Relaxed structures from a DFT study of SiF3N(CH3)2 adsorbed on Ni/Si-terminated NiSi(111)

They can include metastable forms and reference structures, such as a clean host or a free molecule. Learned potentials proposed many of the starting structures, and made any amorphous part.

A slab (C2F3H6NNi42Si49), relaxed in rev-vdW-DF2 with the first 51 atoms held:
103
Lattice="12.2077 0 0 -3.6401 9.4845 0 0 0 25" pbc="T T F"
Si 10.925 0.632 6
Si 5.643 3.794 6
Si 0.36 6.955 6
Ni 10.224 2.833 6.214
Ni 4.942 5.995 6.214
Ni -0.341 9.156 6.214
Si 5.426 0.475 6.349
Si 0.144 3.637 6.349
Si 7.069 6.798 6.349
Si 1.746 1.488 6.425
Si 8.671 4.65 6.425
Si 3.389 7.811 6.425
Ni 3.874 2.291 6.56
Ni -1.409 5.453 6.56
Ni 5.516 8.614 6.56
Si 8.455 1.331 6.774
Si 3.172 4.492 6.774
Si -2.11 7.654 6.774
Ni 6.365 2.25 7.511
Ni 1.083 5.412 7.511
Ni 8.008 8.573 7.511
Ni -0.119 1.743 7.78
Ni 6.806 4.905 7.78
Ni 1.523 8.066 7.78
Si 9.998 2.662 8.517
Si 4.716 5.824 8.517
Si -0.567 8.985 8.517
Ni 2.372 1.702 8.731
Ni 9.297 4.863 8.731
Ni 4.015 8.025 8.731
Si 6.102 0.357 8.942
Si 4.499 2.505 8.866
Si 0.82 3.518 8.942
Si -0.783 5.667 8.866
Si 7.745 6.68 8.942
Si 6.142 8.828 8.866
Ni 8.229 1.16 9.077
Ni 2.947 4.321 9.077
Ni -2.336 7.483 9.077
Si 0.603 0.2 9.291
Si 7.528 3.361 9.291
Si 2.246 6.522 9.291
Ni 10.721 1.119 10.028
Ni 5.438 4.28 10.028
Ni 0.156 7.441 10.028
Ni 4.236 0.612 10.296
Ni -1.046 3.773 10.296
Ni 5.879 6.934 10.296
Si 2.147 1.531 11.033
Si 9.072 4.692 11.033
Si 3.789 7.854 11.033
Ni 6.73 0.559 11.225
Ni 8.371 6.875 11.217
Ni 1.419 3.73 11.27
Si 8.87 1.361 11.422
Si 3.571 4.5 11.414
Si -1.706 7.671 11.412
Si 5.17 2.364 11.495
Si -0.123 5.547 11.461
Si 6.815 8.687 11.485
Ni 0.379 0.006 11.578
Ni 7.309 3.169 11.581
Ni 2.021 6.331 11.58
Si -0.324 2.216 11.769
Si 6.609 5.386 11.795
Si 1.33 8.555 11.787
Ni 4.492 6.295 12.53
Ni -0.793 9.465 12.54
Ni 9.749 3.15 12.628
Ni 4.925 8.921 12.846
Ni 3.28 2.61 12.863
Ni -1.993 5.784 12.868
Si 6.555 0.307 13.623
Si 8.183 6.614 13.599
Ni 5.698 2.526 13.728
Si 1.258 3.403 13.661
Ni 0.468 5.669 13.683
Ni 7.371 8.842 13.715
Si 0.939 0.053 13.939
Si 7.816 3.209 13.947
Si 2.598 6.372 13.928
Si 9.49 1.202 13.988
Ni -0.516 1.854 13.956
Si 4.208 4.407 14.025
Ni 6.407 5.034 13.99
Si -1.039 7.574 13.996
Ni 1.165 8.186 13.976
Si -1.061 4.108 14.248
Si 4.186 0.9 14.261
Si 5.834 7.234 14.252
H 8.843 5.061 16.157
H -2.095 6.316 16.25
H 9.384 2.725 16.442
N -1.394 4.294 16.359
H 11.066 2.194 16.695
C 9.782 5.348 16.651
F 1.272 3.702 16.843
C 10.337 2.983 16.924
F 0.542 6.221 16.922
Si 0.126 4.728 17.181
H 9.618 5.426 17.737
H 10.188 3.072 18.01
F -0.159 4.603 18.738

A slab (C2F3H6NNi42Si49), relaxed in rev-vdW-DF2 with the first 51 atoms held:
103
Lattice="12.2077 0 0 -3.6401 9.4845 0 0 0 25" pbc="T T F"
Si 10.925 0.632 6
Si 5.643 3.794 6
Si 0.36 6.955 6
Ni 10.224 2.833 6.214
Ni 4.942 5.995 6.214
Ni -0.341 9.156 6.214
Si 5.426 0.475 6.349
Si 0.144 3.637 6.349
Si 7.069 6.798 6.349
Si 1.746 1.488 6.425
Si 8.671 4.65 6.425
Si 3.389 7.811 6.425
Ni 3.874 2.291 6.56
Ni -1.409 5.453 6.56
Ni 5.516 8.614 6.56
Si 8.455 1.331 6.774
Si 3.172 4.492 6.774
Si -2.11 7.654 6.774
Ni 6.365 2.25 7.511
Ni 1.083 5.412 7.511
Ni 8.008 8.573 7.511
Ni -0.119 1.743 7.78
Ni 6.806 4.905 7.78
Ni 1.523 8.066 7.78
Si 9.998 2.662 8.517
Si 4.716 5.824 8.517
Si -0.567 8.985 8.517
Ni 2.372 1.702 8.731
Ni 9.297 4.863 8.731
Ni 4.015 8.025 8.731
Si 6.102 0.357 8.942
Si 4.499 2.505 8.866
Si 0.82 3.518 8.942
Si -0.783 5.667 8.866
Si 7.745 6.68 8.942
Si 6.142 8.828 8.866
Ni 8.229 1.16 9.077
Ni 2.947 4.321 9.077
Ni -2.336 7.483 9.077
Si 0.603 0.2 9.291
Si 7.528 3.361 9.291
Si 2.246 6.522 9.291
Ni 10.721 1.119 10.028
Ni 5.438 4.28 10.028
Ni 0.156 7.441 10.028
Ni 4.236 0.612 10.296
Ni -1.046 3.773 10.296
Ni 5.879 6.934 10.296
Si 2.147 1.531 11.033
Si 9.072 4.692 11.033
Si 3.789 7.854 11.033
Ni 1.445 3.714 11.218
Ni 8.373 6.881 11.227
Ni 6.702 0.568 11.274
Si 8.854 1.337 11.415
Si 3.575 4.505 11.415
Si -1.695 7.683 11.421
Si 5.158 2.385 11.454
Si -0.113 5.525 11.485
Si 6.813 8.687 11.494
Ni 0.382 0.007 11.577
Ni 7.306 3.17 11.576
Ni 2.021 6.325 11.574
Si -0.315 2.224 11.794
Si 6.613 5.392 11.789
Si 1.321 8.538 11.775
Ni 9.775 3.133 12.529
Ni 4.492 6.3 12.536
Ni -0.813 9.473 12.615
Ni 3.292 2.619 12.873
Ni -1.998 5.764 12.852
Ni 4.926 8.93 12.864
Si 1.26 3.447 13.604
Si 8.2 6.628 13.628
Si 6.543 0.237 13.666
Ni 5.752 2.504 13.661
Ni 0.447 5.675 13.712
Ni 7.343 8.845 13.726
Si 0.896 0.038 13.938
Si 7.881 3.209 13.923
Si 2.583 6.367 13.929
Si 9.495 1.244 14.025
Ni -0.512 1.867 13.989
Si 4.244 4.413 14.001
Ni 6.447 5.02 13.981
Si -1.071 7.535 13.997
Ni 1.125 8.171 13.967
Si 4.225 0.93 14.242
Si -1.09 4.068 14.248
Si 5.831 7.217 14.258
H 3.047 3.071 16.142
H 1.906 1.703 16.282
H 5.443 2.727 16.338
N 3.983 1.179 16.371
H 6.104 1.107 16.681
C 2.847 2.123 16.661
C 5.265 1.788 16.88
F -1.319 8.521 16.966
F 1.286 8.151 17.098
Si 0.088 9.156 17.277
H 2.776 2.31 17.744
H 5.181 1.986 17.959
F 3.701 0.072 18.815

A slab (C2F3H6NNi42Si49), relaxed in rev-vdW-DF2 with the first 51 atoms held:
103
Lattice="12.2077 0 0 -3.6401 9.4845 0 0 0 25" pbc="T T F"
Si 10.925 0.632 6
Si 5.643 3.794 6
Si 0.36 6.955 6
Ni 10.224 2.833 6.214
Ni 4.942 5.995 6.214
Ni -0.341 9.156 6.214
Si 5.426 0.475 6.349
Si 0.144 3.637 6.349
Si 7.069 6.798 6.349
Si 1.746 1.488 6.425
Si 8.671 4.65 6.425
Si 3.389 7.811 6.425
Ni 3.874 2.291 6.56
Ni -1.409 5.453 6.56
Ni 5.516 8.614 6.56
Si 8.455 1.331 6.774
Si 3.172 4.492 6.774
Si -2.11 7.654 6.774
Ni 6.365 2.25 7.511
Ni 1.083 5.412 7.511
Ni 8.008 8.573 7.511
Ni -0.119 1.743 7.78
Ni 6.806 4.905 7.78
Ni 1.523 8.066 7.78
Si 9.998 2.662 8.517
Si 4.716 5.824 8.517
Si -0.567 8.985 8.517
Ni 2.372 1.702 8.731
Ni 9.297 4.863 8.731
Ni 4.015 8.025 8.731
Si 6.102 0.357 8.942
Si 4.499 2.505 8.866
Si 0.82 3.518 8.942
Si -0.783 5.667 8.866
Si 7.745 6.68 8.942
Si 6.142 8.828 8.866
Ni 8.229 1.16 9.077
Ni 2.947 4.321 9.077
Ni -2.336 7.483 9.077
Si 0.603 0.2 9.291
Si 7.528 3.361 9.291
Si 2.246 6.522 9.291
Ni 10.721 1.119 10.028
Ni 5.438 4.28 10.028
Ni 0.156 7.441 10.028
Ni 4.236 0.612 10.296
Ni -1.046 3.773 10.296
Ni 5.879 6.934 10.296
Si 2.147 1.531 11.033
Si 9.072 4.692 11.033
Si 3.789 7.854 11.033
Ni 6.733 0.558 11.226
Ni 8.367 6.875 11.233
Ni 1.419 3.728 11.269
Si 8.874 1.356 11.431
Si 3.572 4.498 11.414
Si -1.711 7.666 11.409
Si 5.167 2.362 11.493
Si -0.124 5.546 11.459
Si 6.81 8.688 11.481
Ni 0.378 0.004 11.574
Ni 7.304 3.162 11.565
Ni 2.024 6.33 11.578
Si -0.324 2.214 11.773
Si 6.609 5.383 11.796
Si 1.334 8.553 11.787
Ni 4.49 6.293 12.532
Ni -0.787 9.462 12.526
Ni 9.756 3.147 12.619
Ni 3.281 2.604 12.864
Ni -1.989 5.776 12.888
Ni 4.929 8.929 12.854
Si 6.553 0.299 13.625
Si 8.19 6.593 13.634
Ni 5.692 2.517 13.729
Si 1.265 3.407 13.658
Ni 0.474 5.66 13.668
Ni 7.381 8.831 13.703
Si 0.947 0.046 13.928
Si 7.808 3.19 13.899
Si 2.596 6.36 13.934
Si 9.498 1.208 14.026
Ni -0.509 1.848 13.964
Si 4.208 4.401 14.028
Ni 6.408 5.024 13.991
Si -1.032 7.579 13.969
Ni 1.168 8.177 13.978
Si 5.84 7.23 14.238
Si 4.182 0.888 14.264
Si -1.049 4.091 14.251
H 8.793 4.576 16.25
H -1.782 6.333 16.306
N -1.319 4.265 16.368
H 9.275 2.863 16.459
H -0.046 5.982 16.513
F 1.315 3.502 16.82
C 9.488 3.897 16.764
C -1.058 5.678 16.81
F -0.551 1.667 17.065
Si -0.178 3.188 17.214
H 9.36 4.002 17.853
H -1.185 5.762 17.9
F -0.323 3.529 18.759

A slab (C2F3H6NNi42Si49), relaxed in rev-vdW-DF2 with the first 51 atoms held:
103
Lattice="12.2077 0 0 -3.6401 9.4845 0 0 0 25" pbc="T T F"
Si 10.925 0.632 6
Si 5.643 3.794 6
Si 0.36 6.955 6
Ni 10.224 2.833 6.214
Ni 4.942 5.995 6.214
Ni -0.341 9.156 6.214
Si 5.426 0.475 6.349
Si 0.144 3.637 6.349
Si 7.069 6.798 6.349
Si 1.746 1.488 6.425
Si 8.671 4.65 6.425
Si 3.389 7.811 6.425
Ni 3.874 2.291 6.56
Ni -1.409 5.453 6.56
Ni 5.516 8.614 6.56
Si 8.455 1.331 6.774
Si 3.172 4.492 6.774
Si -2.11 7.654 6.774
Ni 6.365 2.25 7.511
Ni 1.083 5.412 7.511
Ni 8.008 8.573 7.511
Ni -0.119 1.743 7.78
Ni 6.806 4.905 7.78
Ni 1.523 8.066 7.78
Si 9.998 2.662 8.517
Si 4.716 5.824 8.517
Si -0.567 8.985 8.517
Ni 2.372 1.702 8.731
Ni 9.297 4.863 8.731
Ni 4.015 8.025 8.731
Si 6.102 0.357 8.942
Si 4.499 2.505 8.866
Si 0.82 3.518 8.942
Si -0.783 5.667 8.866
Si 7.745 6.68 8.942
Si 6.142 8.828 8.866
Ni 8.229 1.16 9.077
Ni 2.947 4.321 9.077
Ni -2.336 7.483 9.077
Si 0.603 0.2 9.291
Si 7.528 3.361 9.291
Si 2.246 6.522 9.291
Ni 10.721 1.119 10.028
Ni 5.438 4.28 10.028
Ni 0.156 7.441 10.028
Ni 4.236 0.612 10.296
Ni -1.046 3.773 10.296
Ni 5.879 6.934 10.296
Si 2.147 1.531 11.033
Si 9.072 4.692 11.033
Si 3.789 7.854 11.033
Ni 1.442 3.713 11.233
Ni 8.375 6.881 11.226
Ni 6.702 0.567 11.269
Si 8.855 1.336 11.414
Si 3.572 4.504 11.409
Si -1.691 7.679 11.431
Si 5.159 2.384 11.459
Si -0.115 5.527 11.481
Si 6.81 8.685 11.493
Ni 0.379 0 11.566
Ni 7.306 3.168 11.578
Ni 2.02 6.327 11.575
Si -0.316 2.221 11.796
Si 6.617 5.391 11.787
Si 1.319 8.538 11.773
Ni 9.773 3.131 12.532
Ni 4.496 6.301 12.526
Ni -0.809 9.471 12.62
Ni 3.294 2.614 12.89
Ni -1.996 5.768 12.854
Ni 4.924 8.927 12.864
Si 1.265 3.431 13.634
Si 8.196 6.622 13.625
Si 6.548 0.245 13.658
Ni 5.758 2.498 13.668
Ni 0.456 5.669 13.702
Ni 7.335 8.839 13.728
Si 0.883 0.028 13.9
Si 7.879 3.199 13.934
Si 2.59 6.369 13.928
Si 9.491 1.239 14.028
Ni -0.517 1.863 13.991
Si 4.251 4.417 13.969
Ni 6.451 5.015 13.978
Si -1.068 7.532 14.027
Ni 1.134 8.17 13.964
Si -1.085 4.069 14.237
Si 4.235 0.928 14.252
Si 5.825 7.211 14.264
H 1.886 1.471 16.24
H 3.565 3.183 16.316
N 3.971 1.103 16.369
H 5.292 2.783 16.512
H -1.322 9.231 16.46
F 6.582 0.268 16.824
C 2.559 0.775 16.761
C 4.273 2.507 16.815
F 1.026 7.966 17.061
Si 1.44 9.476 17.213
H 2.429 0.889 17.849
H 4.153 2.591 17.905
F 4.941 0.331 18.759
